Relaxed structures from a DFT study of the coincidence interface of Al3Sc(111) with N-terminated wurtzite AlN(000-1)

They can include metastable forms and reference structures, such as a clean host or a free molecule. Learned potentials proposed many of the starting structures, and made any amorphous part.

A periodic cell (Al133N52Sc27), relaxed in r2SCAN with the first 42 atoms held:
212
Lattice="11.5584 0 0 -5.7792 10.0099 0 0.3894 -1.8111 26.6901" pbc="T T T"
Al 1.778 1.405 1.318
Al 4.685 1.389 1.321
Al -2.558 8.888 1.324
Al 7.612 1.401 1.419
Al 10.5 1.417 1.388
Al 6.114 3.84 1.393
Al 0.302 3.928 1.421
Sc 3.174 3.896 1.417
Al 7.551 6.347 1.423
Al -1.15 6.421 1.394
Al 4.637 6.36 1.358
Al 1.771 6.451 1.356
Sc 0.363 8.943 1.42
Al 3.282 8.886 1.351
Sc 6.149 8.854 1.415
Sc 9.006 3.891 1.508
Al 9.42 2.101 24.748
N 8.051 0.807 24.811
N -0.331 1.564 24.813
N -2.583 3.933 24.815
N 10.257 -1.485 24.858
N 1.853 -0.724 24.87
N 4.977 0.054 24.869
N 2.796 2.352 24.93
N 5.889 3.166 24.857
N 0.543 4.616 24.865
N 3.635 5.432 24.852
N 6.724 6.248 24.932
N -1.694 6.969 24.871
N 1.389 7.705 24.926
Al 8.496 -0.977 25.477
Al 0.049 -0.235 25.467
Al 3.196 0.533 25.466
Al 6.301 1.373 25.463
Al 0.986 2.839 25.491
Al 4.128 3.683 25.473
Al 7.207 4.435 25.485
Al -1.216 5.163 25.469
Al 1.875 5.885 25.471
Al 4.902 6.737 25.467
Al -3.457 7.501 25.466
Al -0.384 8.271 25.462
Al 0.329 7.249 3.748
Al 4.693 9.746 3.746
Al 3.234 2.233 3.763
Sc 6.127 2.2 3.803
Al 9.032 2.23 3.801
Sc 0.367 2.257 3.807
Al 4.67 4.722 3.75
Al 7.551 4.717 3.805
Al -1.115 4.756 3.803
Al 1.78 4.756 3.766
Sc -2.581 7.249 3.809
Sc 3.231 7.24 3.809
Al 6.107 7.223 3.768
Al -3.992 9.747 3.761
Al -1.11 9.739 3.762
Al 1.808 9.737 3.763
Al 0.348 0.573 6.148
Sc 3.232 0.572 6.139
Al 6.126 0.566 6.141
Sc 9.022 0.563 6.137
Al 1.792 3.085 6.143
Al 4.674 3.073 6.141
Sc 0.345 5.592 6.14
Sc 6.11 5.573 6.146
Al -4.002 8.079 6.147
Al -1.112 8.081 6.148
Al -1.104 3.083 6.16
Al 7.571 3.072 6.159
Al -2.555 5.58 6.166
Al 3.23 5.583 6.152
Al 1.793 8.081 6.151
Al 4.677 8.073 6.156
Al 1.789 1.418 8.504
Al 4.69 1.412 8.494
Al 7.576 1.402 8.507
Al 10.451 1.403 8.507
Al 0.347 3.93 8.506
Sc 3.242 3.92 8.51
Al 6.118 3.932 8.52
Al -1.098 6.42 8.527
Al 1.796 6.428 8.529
Al 4.675 6.419 8.546
Al 7.552 6.421 8.53
Al -2.551 8.909 8.507
Sc 0.343 8.913 8.501
Al 3.238 8.91 8.529
Sc 6.122 8.923 8.522
Sc 9.006 3.918 8.551
Sc 0.313 2.281 10.827
Sc 6.157 2.278 10.828
Al 1.819 -0.202 10.912
Al 4.622 -0.237 10.867
Al 7.542 -0.242 10.878
Al 10.467 -0.236 10.905
Al 3.263 2.208 10.884
Al 9.006 2.253 10.911
Al 4.673 4.738 10.935
Al -1.117 4.762 10.915
Al 1.787 4.75 10.878
Al 7.549 4.776 10.944
Sc -2.572 7.238 10.904
Al 0.311 7.277 10.916
Al 6.116 7.279 10.939
Sc 3.214 7.259 10.981
Al 5.947 0.429 13.051
Al 2.01 3.06 13.06
Al 0.536 0.747 13.22
Sc 9.001 0.588 13.294
Al 4.698 2.869 13.297
Al 7.622 3.101 13.302
Al -1.148 3.155 13.29
Al -2.573 5.597 13.335
Sc 0.325 5.565 13.269
Al -1.258 8.134 13.286
Al 4.653 8.155 13.296
Al -4.019 8.34 13.263
Al 3.248 5.502 13.379
Sc 6.118 5.633 13.38
Al 1.652 8.084 13.422
Sc 3.269 0.542 15.185
Sc 0.072 -0.62 15.538
Sc 6.388 1.531 15.516
Sc 0.799 2.823 15.508
Al 3.766 3.724 15.626
Al -1.287 4.954 15.647
Al -3.464 7.212 15.552
Al -0.113 8.539 15.611
Al 8.62 -1.014 15.681
Al 9.275 2.258 15.661
Al 7.499 4.466 15.663
Al 1.854 5.908 15.673
Al 4.668 6.647 15.659
N 3.194 0.539 17.395
N 4.096 3.648 17.543
N -3.472 7.446 17.477
N -0.347 8.229 17.508
N 8.51 -0.984 17.618
N 0.074 -0.247 17.599
N 6.326 1.368 17.607
N 9.42 2.08 17.614
N 0.934 2.837 17.603
N 7.202 4.411 17.586
N -1.243 5.168 17.588
N 1.841 5.942 17.598
N 4.939 6.688 17.58
Al 1.894 -0.736 18.027
Al 4.967 0.052 18.001
Al 2.749 2.319 18.012
Al 8.085 0.818 18.129
Al -0.381 1.545 18.128
Al 5.856 3.155 18.111
Al -2.578 3.882 18.112
Al 0.52 4.646 18.104
Al 3.617 5.417 18.118
Al 6.729 6.197 18.069
Al -1.682 6.963 18.054
Al 1.403 7.732 18.108
Al 4.504 8.486 18.117
N 1.881 -0.74 19.944
N 4.96 0.034 19.935
N 2.765 2.33 19.939
N 8.088 0.814 20.05
N -0.374 1.568 20.047
N 5.854 3.142 20.002
N -2.584 3.885 20.04
N 0.53 4.653 20.002
N 3.626 5.422 20.012
N 6.746 6.217 19.972
N -1.701 6.977 19.964
N 1.398 7.734 19.999
N 4.515 8.492 20.009
Al 8.515 -1.008 20.53
Al 0.095 -0.249 20.498
Al 3.198 0.548 20.506
Al 6.277 1.33 20.49
Al 0.999 2.855 20.496
Al 4.07 3.622 20.525
Al 7.181 4.429 20.521
Al -1.239 5.189 20.513
Al 1.849 5.942 20.539
Al 4.969 6.703 20.536
Al -3.472 7.483 20.518
Al -0.375 8.262 20.516
Al 9.417 2.094 20.58
N 8.501 -1.019 22.425
N 0.096 -0.252 22.401
N 3.189 0.553 22.417
N 6.268 1.334 22.397
N 1.018 2.857 22.406
N 4.081 3.631 22.426
N 7.175 4.448 22.419
N -1.23 5.201 22.41
N 1.853 5.939 22.436
N 4.966 6.714 22.434
N -3.474 7.482 22.425
N -0.368 8.264 22.425
N 9.418 2.098 22.566
Al 7.997 0.745 22.905
Al -0.255 1.543 22.903
Al -2.608 4.003 22.911
Al 10.288 -1.504 22.966
Al 1.867 -0.738 22.97
Al 4.958 0.045 22.969
Al 2.781 2.348 22.999
Al 5.861 3.142 22.963
Al 0.54 4.642 22.969
Al 3.633 5.427 22.963
Al 6.731 6.233 23.002
Al -1.693 6.984 22.971
Al 1.393 7.713 22.997

A periodic cell (Al133N52Sc27), relaxed in r2SCAN with the first 42 atoms held:
212
Lattice="11.5584 0 0 -5.7792 10.0099 0 0.3894 -1.8111 26.6901" pbc="T T T"
Al 1.778 1.405 1.318
Al 4.685 1.389 1.321
Al -2.558 8.888 1.324
Al 7.612 1.401 1.419
Al 10.5 1.417 1.388
Al 6.114 3.84 1.393
Al 0.302 3.928 1.421
Sc 3.174 3.896 1.417
Al 7.551 6.347 1.423
Al -1.15 6.421 1.394
Al 4.637 6.36 1.358
Al 1.771 6.451 1.356
Sc 0.363 8.943 1.42
Al 3.282 8.886 1.351
Sc 6.149 8.854 1.415
Sc 9.006 3.891 1.508
Al 9.42 2.101 24.748
N 8.051 0.807 24.811
N -0.331 1.564 24.813
N -2.583 3.933 24.815
N 10.257 -1.485 24.858
N 1.853 -0.724 24.87
N 4.977 0.054 24.869
N 2.796 2.352 24.93
N 5.889 3.166 24.857
N 0.543 4.616 24.865
N 3.635 5.432 24.852
N 6.724 6.248 24.932
N -1.694 6.969 24.871
N 1.389 7.705 24.926
Al 8.496 -0.977 25.477
Al 0.049 -0.235 25.467
Al 3.196 0.533 25.466
Al 6.301 1.373 25.463
Al 0.986 2.839 25.491
Al 4.128 3.683 25.473
Al 7.207 4.435 25.485
Al -1.216 5.163 25.469
Al 1.875 5.885 25.471
Al 4.902 6.737 25.467
Al -3.457 7.501 25.466
Al -0.384 8.271 25.462
Al 4.679 -0.256 3.768
Al 1.796 -0.249 3.764
Al 10.482 -0.249 3.752
Al 3.243 2.246 3.766
Sc 6.138 2.215 3.806
Al 9.041 2.245 3.807
Sc 0.374 2.272 3.813
Al 4.679 4.737 3.751
Al 7.561 4.736 3.806
Al -1.105 4.771 3.806
Al 1.786 4.771 3.768
Al 6.118 7.238 3.771
Sc -2.571 7.265 3.812
Al 0.338 7.264 3.755
Sc 3.24 7.257 3.813
Al 1.815 9.751 3.77
Sc 3.245 0.602 6.148
Sc 9.042 0.591 6.149
Al 1.804 3.108 6.148
Al 4.694 3.098 6.142
Sc 6.128 5.604 6.149
Al 0.365 0.604 6.16
Al 6.143 0.589 6.15
Al -1.082 3.108 6.176
Al 7.589 3.096 6.166
Al -2.534 5.61 6.174
Sc 0.362 5.615 6.152
Al 3.244 5.613 6.154
Al -3.977 8.108 6.156
Al -1.094 8.11 6.162
Al 1.808 8.109 6.165
Al 4.693 8.104 6.16
Al 7.612 1.432 8.515
Al 10.483 1.447 8.546
Al 1.805 1.46 8.531
Al 4.71 1.456 8.497
Al 0.369 3.963 8.542
Sc 3.252 3.965 8.496
Al 6.143 3.968 8.506
Al -1.07 6.463 8.542
Al 1.812 6.466 8.545
Al 4.693 6.467 8.537
Al 7.583 6.463 8.531
Al -2.523 8.958 8.522
Sc 0.371 8.961 8.55
Al 3.257 8.956 8.549
Sc 6.145 8.961 8.536
Sc 9.037 3.956 8.563
Sc 6.211 2.296 10.81
Al 4.662 -0.161 10.927
Al 10.497 -0.18 10.938
Al 1.863 -0.146 10.938
Sc 0.36 2.342 10.933
Al 3.295 2.275 10.861
Al 9.045 2.296 10.944
Al -1.083 4.815 10.948
Al 1.849 4.78 10.94
Al 4.722 4.799 10.871
Al 7.593 4.815 10.929
Sc -2.542 7.304 10.897
Al 6.149 7.338 10.934
Al 7.571 -0.213 10.954
Al 0.345 7.317 10.971
Sc 3.247 7.31 10.965
Al 4.779 3.026 13.029
Al 2.147 3.023 13.212
Al -1.206 8.311 13.215
Al 6.01 0.549 13.254
Al 0.523 0.723 13.256
Al -1.215 3.215 13.331
Al 7.586 3.156 13.252
Al -2.569 5.642 13.279
Al 3.313 5.585 13.295
Sc 6.166 5.72 13.335
Al 4.692 8.201 13.293
Al -3.991 8.34 13.279
Sc 9.006 0.639 13.357
Sc 0.36 5.568 13.358
Al 1.671 8.141 13.459
Sc 3.226 0.499 15.149
Sc 0.634 2.684 15.49
Sc 3.932 3.783 15.513
Sc 0.147 -0.69 15.557
Al 6.403 1.678 15.58
Al -3.323 7.227 15.59
Al -0.412 7.686 15.565
Al 9.177 2.284 15.68
Al 7.274 4.385 15.692
Al -1.413 4.99 15.67
Al 1.952 6.109 15.665
Al 4.714 6.624 15.668
Al 3.004 8.911 15.653
N 3.199 0.506 17.36
N -0.365 8.182 17.439
N 6.316 1.299 17.495
N -3.5 7.432 17.52
N 8.506 -1.001 17.579
N 0.078 -0.254 17.612
N 9.389 2.066 17.607
N 0.92 2.815 17.565
N 4.046 3.616 17.59
N 7.171 4.403 17.634
N -1.267 5.124 17.614
N 1.835 5.931 17.59
N 4.949 6.686 17.613
Al 1.892 -0.754 18.042
Al 4.965 0 17.96
Al 2.727 2.286 18.014
Al 8.066 0.782 18.097
Al -0.402 1.529 18.129
Al 5.829 3.106 18.069
Al -2.611 3.861 18.13
Al 0.516 4.626 18.086
Al 3.612 5.409 18.115
Al 6.717 6.187 18.104
Al -1.714 6.926 18.07
Al 1.398 7.725 18.081
Al 4.503 8.477 18.115
N 4.96 0.012 19.9
N 2.742 2.3 19.937
N 1.877 -0.752 19.954
N 8.069 0.797 20.024
N -0.389 1.56 20.042
N 5.845 3.098 19.977
N 0.528 4.636 19.99
N 3.619 5.412 20.013
N 6.737 6.203 20.001
N -1.704 6.962 19.97
N 1.387 7.726 19.978
N 4.503 8.488 20.009
N -2.598 3.866 20.052
Al 8.503 -1.018 20.524
Al 0.087 -0.257 20.496
Al 3.196 0.53 20.504
Al 6.268 1.306 20.495
Al 0.988 2.842 20.5
Al 4.061 3.601 20.498
Al 7.162 4.403 20.513
Al -1.243 5.168 20.509
Al 1.842 5.931 20.528
Al 4.957 6.695 20.537
Al -3.479 7.469 20.527
Al -0.378 8.247 20.515
Al 9.4 2.076 20.576
N 8.494 -1.025 22.421
N 0.092 -0.258 22.4
N 3.191 0.543 22.415
N 6.263 1.321 22.396
N 1.013 2.849 22.407
N 4.077 3.62 22.412
N 7.164 4.434 22.416
N -1.234 5.191 22.408
N 1.846 5.933 22.429
N 4.958 6.71 22.436
N -3.476 7.474 22.431
N -0.371 8.257 22.422
N 9.411 2.086 22.563
Al 7.993 0.737 22.91
Al -0.261 1.536 22.904
Al -2.616 3.995 22.905
Al 10.283 -1.51 22.965
Al 1.865 -0.745 22.969
Al 4.955 0.036 22.973
Al 2.779 2.342 22.995
Al 5.853 3.133 22.962
Al 0.536 4.637 22.969
Al 3.629 5.419 22.957
Al 6.724 6.223 22.998
Al -1.696 6.975 22.971
Al 1.39 7.706 22.997

A periodic cell (Al133N52Sc27), relaxed in r2SCAN with the first 42 atoms held:
212
Lattice="11.5584 0 0 -5.7792 10.0099 0 0.3894 -1.8111 26.6901" pbc="T T T"
Al 1.778 1.405 1.318
Al 4.685 1.389 1.321
Al -2.558 8.888 1.324
Al 7.612 1.401 1.419
Al 10.5 1.417 1.388
Al 6.114 3.84 1.393
Al 0.302 3.928 1.421
Sc 3.174 3.896 1.417
Al 7.551 6.347 1.423
Al -1.15 6.421 1.394
Al 4.637 6.36 1.358
Al 1.771 6.451 1.356
Sc 0.363 8.943 1.42
Al 3.282 8.886 1.351
Sc 6.149 8.854 1.415
Sc 9.006 3.891 1.508
Al 9.42 2.101 24.748
N 8.051 0.807 24.811
N -0.331 1.564 24.813
N -2.583 3.933 24.815
N 10.257 -1.485 24.858
N 1.853 -0.724 24.87
N 4.977 0.054 24.869
N 2.796 2.352 24.93
N 5.889 3.166 24.857
N 0.543 4.616 24.865
N 3.635 5.432 24.852
N 6.724 6.248 24.932
N -1.694 6.969 24.871
N 1.389 7.705 24.926
Al 8.496 -0.977 25.477
Al 0.049 -0.235 25.467
Al 3.196 0.533 25.466
Al 6.301 1.373 25.463
Al 0.986 2.839 25.491
Al 4.128 3.683 25.473
Al 7.207 4.435 25.485
Al -1.216 5.163 25.469
Al 1.875 5.885 25.471
Al 4.902 6.737 25.467
Al -3.457 7.501 25.466
Al -0.384 8.271 25.462
Al 10.455 -0.255 3.75
Al 1.77 -0.253 3.766
Al 3.218 2.242 3.767
Sc 6.111 2.21 3.807
Al 9.013 2.241 3.807
Sc 0.347 2.268 3.809
Al 4.654 4.732 3.751
Al 7.536 4.731 3.804
Al -1.13 4.768 3.808
Al 1.762 4.768 3.768
Al 6.092 7.232 3.768
Sc -2.596 7.26 3.816
Al 0.312 7.259 3.757
Sc 3.214 7.252 3.813
Al -1.125 9.749 3.766
Al 1.788 9.747 3.772
Al 0.317 0.594 6.149
Sc 3.2 0.589 6.148
Sc 8.991 0.583 6.147
Al 1.761 3.104 6.142
Al 4.647 3.086 6.146
Sc 6.082 5.596 6.147
Al 6.094 0.583 6.156
Al -1.13 3.102 6.169
Al 7.539 3.09 6.166
Al -2.582 5.602 6.179
Sc 0.313 5.61 6.155
Al 3.197 5.604 6.154
Al -4.023 8.097 6.157
Al -1.139 8.103 6.171
Al 1.76 8.099 6.17
Al 4.645 8.094 6.157
Al 1.739 1.448 8.509
Al 4.636 1.441 8.504
Al 7.536 1.425 8.516
Al 10.411 1.435 8.524
Al 0.305 3.968 8.526
Sc 3.182 3.952 8.501
Al 6.075 3.953 8.506
Al 4.626 6.452 8.535
Al 7.522 6.451 8.543
Al -2.589 8.938 8.54
Al 3.186 8.94 8.544
Sc 6.076 8.947 8.514
Sc 8.974 3.946 8.56
Al -1.138 6.454 8.566
Al 1.743 6.455 8.555
Sc 0.297 8.948 8.567
Sc 6.112 2.278 10.824
Al 1.76 -0.158 10.894
Al 7.489 -0.226 10.946
Al 10.416 -0.194 10.9
Sc 0.282 2.345 10.867
Al 3.194 2.258 10.864
Al 8.967 2.285 10.928
Al 4.636 4.782 10.884
Al 7.516 4.785 10.92
Al 6.077 7.339 10.923
Al 4.564 -0.176 10.972
Al -1.143 4.798 10.961
Al 1.768 4.784 10.952
Sc -2.617 7.276 10.964
Al 0.265 7.302 10.994
Sc 3.173 7.302 10.973
Al 0.386 0.769 13.128
Al 4.65 2.976 13.061
Al -4.136 8.46 13.232
Al 5.945 0.536 13.273
Sc 8.9 0.603 13.307
Al 1.979 3.047 13.258
Al -1.164 3.094 13.333
Al 7.517 3.069 13.25
Al -2.621 5.437 13.288
Al 3.258 5.579 13.3
Sc 6.114 5.677 13.3
Al 4.616 8.201 13.322
Al -1.321 8.333 13.346
Sc 0.29 5.589 13.415
Al 1.624 8.15 13.437
Sc 3.168 0.632 15.15
Sc 0.075 -0.469 15.543
Sc 3.872 3.824 15.522
Sc -3.16 7.243 15.474
Al 6.433 1.681 15.562
Al 0.766 2.691 15.598
Al -0.199 7.724 15.585
Al 9.362 2.149 15.682
Al 7.356 4.377 15.662
Al -1.34 4.851 15.685
Al 2.02 6.181 15.674
Al 4.768 6.657 15.662
Al 2.973 8.907 15.659
N 3.229 0.528 17.355
N 6.348 1.315 17.477
N 0.965 2.845 17.538
N -3.431 7.441 17.544
N -0.314 8.195 17.46
N 8.541 -0.993 17.595
N 0.107 -0.246 17.622
N 9.426 2.054 17.617
N 4.081 3.631 17.588
N 7.211 4.395 17.609
N -1.223 5.112 17.611
N 1.878 5.932 17.6
N 4.99 6.698 17.607
Al 1.922 -0.752 18.028
Al 4.994 0.015 17.954
Al 2.763 2.301 18.016
Al 8.095 0.787 18.101
Al -0.355 1.548 18.108
Al 5.86 3.117 18.066
Al -2.577 3.851 18.123
Al 0.56 4.636 18.093
Al 3.654 5.424 18.122
Al 6.767 6.194 18.087
Al -1.657 6.925 18.086
Al 1.444 7.728 18.096
Al 4.541 8.486 18.116
N 1.903 -0.743 19.95
N 4.985 0.02 19.897
N 2.764 2.31 19.936
N 8.09 0.802 20.027
N -0.357 1.572 20.031
N 5.87 3.103 19.973
N -2.574 3.867 20.047
N 0.557 4.637 19.995
N 3.649 5.419 20.018
N 6.764 6.201 19.99
N -1.667 6.959 19.979
N 1.417 7.728 19.989
N 4.53 8.493 20.012
Al 8.531 -1.014 20.525
Al 0.114 -0.248 20.488
Al 3.217 0.535 20.501
Al 6.29 1.312 20.497
Al 1.012 2.846 20.513
Al 4.085 3.607 20.499
Al 7.187 4.406 20.512
Al -1.217 5.165 20.513
Al 1.87 5.933 20.533
Al 4.988 6.701 20.537
Al -3.453 7.473 20.51
Al -0.35 8.253 20.518
Al 9.427 2.078 20.569
N 8.509 -1.022 22.422
N 0.106 -0.253 22.397
N 3.205 0.547 22.413
N 6.275 1.324 22.397
N 1.027 2.851 22.414
N 4.091 3.622 22.412
N 7.178 4.435 22.414
N -1.219 5.19 22.41
N 1.861 5.935 22.433
N 4.975 6.712 22.436
N -3.462 7.476 22.423
N -0.357 8.261 22.423
N 9.424 2.088 22.561
Al 8.005 0.738 22.908
Al -0.25 1.537 22.907
Al -2.603 3.995 22.905
Al 10.298 -1.507 22.964
Al 1.877 -0.743 22.965
Al 4.966 0.038 22.974
Al 2.792 2.343 22.996
Al 5.865 3.136 22.962
Al 0.548 4.639 22.972
Al 3.643 5.421 22.958
Al 6.739 6.227 22.996
Al -1.685 6.978 22.968
Al 1.403 7.708 22.997

A periodic cell (Al133N52Sc27), relaxed in r2SCAN with the first 42 atoms held:
212
Lattice="11.5584 0 0 -5.7792 10.0099 0 0.3894 -1.8111 26.6901" pbc="T T T"
Al 1.778 1.405 1.318
Al 4.685 1.389 1.321
Al -2.558 8.888 1.324
Al 7.612 1.401 1.419
Al 10.5 1.417 1.388
Al 6.114 3.84 1.393
Al 0.302 3.928 1.421
Sc 3.174 3.896 1.417
Al 7.551 6.347 1.423
Al -1.15 6.421 1.394
Al 4.637 6.36 1.358
Al 1.771 6.451 1.356
Sc 0.363 8.943 1.42
Al 3.282 8.886 1.351
Sc 6.149 8.854 1.415
Sc 9.006 3.891 1.508
Al 9.42 2.101 24.748
N 8.051 0.807 24.811
N -0.331 1.564 24.813
N -2.583 3.933 24.815
N 10.257 -1.485 24.858
N 1.853 -0.724 24.87
N 4.977 0.054 24.869
N 2.796 2.352 24.93
N 5.889 3.166 24.857
N 0.543 4.616 24.865
N 3.635 5.432 24.852
N 6.724 6.248 24.932
N -1.694 6.969 24.871
N 1.389 7.705 24.926
Al 8.496 -0.977 25.477
Al 0.049 -0.235 25.467
Al 3.196 0.533 25.466
Al 6.301 1.373 25.463
Al 0.986 2.839 25.491
Al 4.128 3.683 25.473
Al 7.207 4.435 25.485
Al -1.216 5.163 25.469
Al 1.875 5.885 25.471
Al 4.902 6.737 25.467
Al -3.457 7.501 25.466
Al -0.384 8.271 25.462
Al 0.338 7.218 3.75
Sc 0.374 2.223 3.81
Al 3.241 2.199 3.764
Sc 6.134 2.169 3.811
Al 9.04 2.199 3.803
Al -1.104 4.721 3.807
Al 1.784 4.723 3.772
Al 4.677 4.688 3.754
Al 7.557 4.686 3.807
Sc -2.575 7.215 3.808
Sc 3.24 7.206 3.812
Al 6.113 7.192 3.769
Al -3.987 9.715 3.768
Al -1.102 9.708 3.765
Al 1.815 9.706 3.767
Al 4.699 9.714 3.753
Sc 3.248 0.516 6.147
Al 6.14 0.511 6.147
Sc 0.36 5.528 6.149
Sc 6.12 5.512 6.149
Al -3.991 8.022 6.149
Al -1.093 8.023 6.141
Al 0.362 0.52 6.16
Sc 9.031 0.507 6.15
Al -1.083 3.016 6.173
Al 1.802 3.018 6.155
Al 4.69 3.009 6.159
Al 7.582 3.01 6.174
Al -2.542 5.516 6.165
Al 3.242 5.521 6.159
Al 1.809 8.021 6.153
Al 4.689 8.017 6.164
Al 1.804 1.331 8.522
Al 4.706 1.332 8.529
Al 7.592 1.323 8.54
Al 10.477 1.32 8.541
Al 0.371 3.836 8.531
Sc 3.254 3.833 8.534
Al 6.135 3.833 8.545
Al -1.07 6.331 8.505
Al 1.819 6.338 8.536
Al 4.693 6.336 8.548
Al 7.557 6.326 8.513
Al -2.529 8.829 8.495
Sc 0.373 8.836 8.494
Al 3.259 8.833 8.543
Sc 6.14 8.833 8.548
Sc 9.03 3.83 8.562
Sc -2.558 7.104 10.808
Al 4.662 -0.369 10.857
Al 7.553 -0.37 10.938
Al 1.868 -0.332 10.928
Al 3.28 2.084 10.935
Sc 6.186 2.139 10.929
Sc 0.375 2.172 10.9
Al 9.049 2.152 10.948
Al -1.068 4.648 10.928
Al 1.839 4.638 10.93
Al 4.713 4.632 10.936
Al 7.582 4.65 10.943
Al 0.355 7.144 10.868
Al 10.503 -0.334 10.969
Sc 3.267 7.165 10.963
Al 6.147 7.181 10.951
Al -1.216 7.98 13.025
Al 5.881 0.248 13.207
Al 0.571 0.507 13.224
Al -3.975 8.152 13.244
Al 4.698 2.801 13.251
Al 1.991 2.906 13.277
Al -1.056 3.025 13.288
Al 7.723 3.06 13.33
Sc 0.423 5.432 13.33
Al -2.506 5.482 13.253
Al 3.307 5.469 13.291
Al 1.734 7.967 13.294
Sc 8.974 0.521 13.357
Sc 6.162 5.513 13.357
Al 4.773 8.116 13.452
Sc 3.14 0.576 15.151
Sc 6.341 1.715 15.491
Sc 3.655 3.833 15.543
Sc -0.143 8.332 15.51
Al -0.37 0.118 15.579
Al 0.694 2.858 15.601
Al 4.747 6.577 15.643
Al -3.217 7.235 15.563
Al 9.355 2.331 15.672
Al 7.497 4.526 15.675
Al -1.291 5.118 15.689
Al 1.916 6.233 15.667
Al 2.847 8.888 15.677
N 3.158 0.584 17.361
N 0.024 -0.165 17.463
N 0.934 2.916 17.54
N -3.494 7.504 17.471
N 8.532 -0.939 17.61
N 6.302 1.397 17.567
N 9.389 2.139 17.618
N 4.053 3.672 17.59
N 7.197 4.454 17.597
N -1.237 5.21 17.632
N 1.852 5.985 17.611
N 4.966 6.752 17.564
N -0.361 8.307 17.585
Al 1.838 -0.693 17.959
Al 4.935 0.103 18.017
Al 2.721 2.348 18.034
Al 8.069 0.854 18.111
Al -0.397 1.628 18.096
Al 5.836 3.193 18.107
Al -2.587 3.933 18.128
Al 0.533 4.707 18.107
Al 3.625 5.476 18.116
Al 6.736 6.25 18.069
Al -1.695 7.021 18.067
Al 1.409 7.782 18.107
Al 4.523 8.538 18.087
N 1.847 -0.699 19.9
N 4.938 0.085 19.944
N 2.736 2.357 19.945
N 8.075 0.844 20.036
N -0.376 1.604 20.015
N 5.851 3.168 19.999
N 0.534 4.682 20.006
N 3.634 5.465 20.012
N 6.743 6.248 19.973
N -1.716 7.012 19.976
N 1.401 7.77 20.002
N 4.527 8.537 19.985
N -2.59 3.915 20.05
Al 8.518 -0.976 20.517
Al 0.087 -0.21 20.503
Al 3.172 0.575 20.503
Al 6.268 1.361 20.497
Al 0.986 2.89 20.515
Al 4.063 3.653 20.509
Al 7.175 4.458 20.521
Al -1.242 5.221 20.511
Al 1.853 5.976 20.536
Al 4.972 6.742 20.532
Al -3.486 7.522 20.508
Al -0.38 8.298 20.499
Al 9.408 2.12 20.568
N 8.504 -1 22.417
N 0.092 -0.23 22.4
N 3.178 0.568 22.414
N 6.265 1.351 22.4
N 1.01 2.874 22.414
N 4.076 3.646 22.417
N 7.171 4.466 22.42
N -1.232 5.219 22.411
N 1.852 5.957 22.435
N 4.964 6.737 22.431
N -3.481 7.507 22.419
N -0.369 8.284 22.417
N 9.417 2.11 22.559
Al 7.995 0.759 22.904
Al -0.26 1.56 22.91
Al -2.61 4.017 22.909
Al 10.285 -1.488 22.968
Al 1.862 -0.722 22.974
Al 4.953 0.059 22.966
Al 2.778 2.364 22.998
Al 5.856 3.158 22.962
Al 0.536 4.663 22.971
Al 3.632 5.443 22.96
Al 6.729 6.251 23
Al -1.696 7.003 22.965
Al 1.391 7.73 22.991
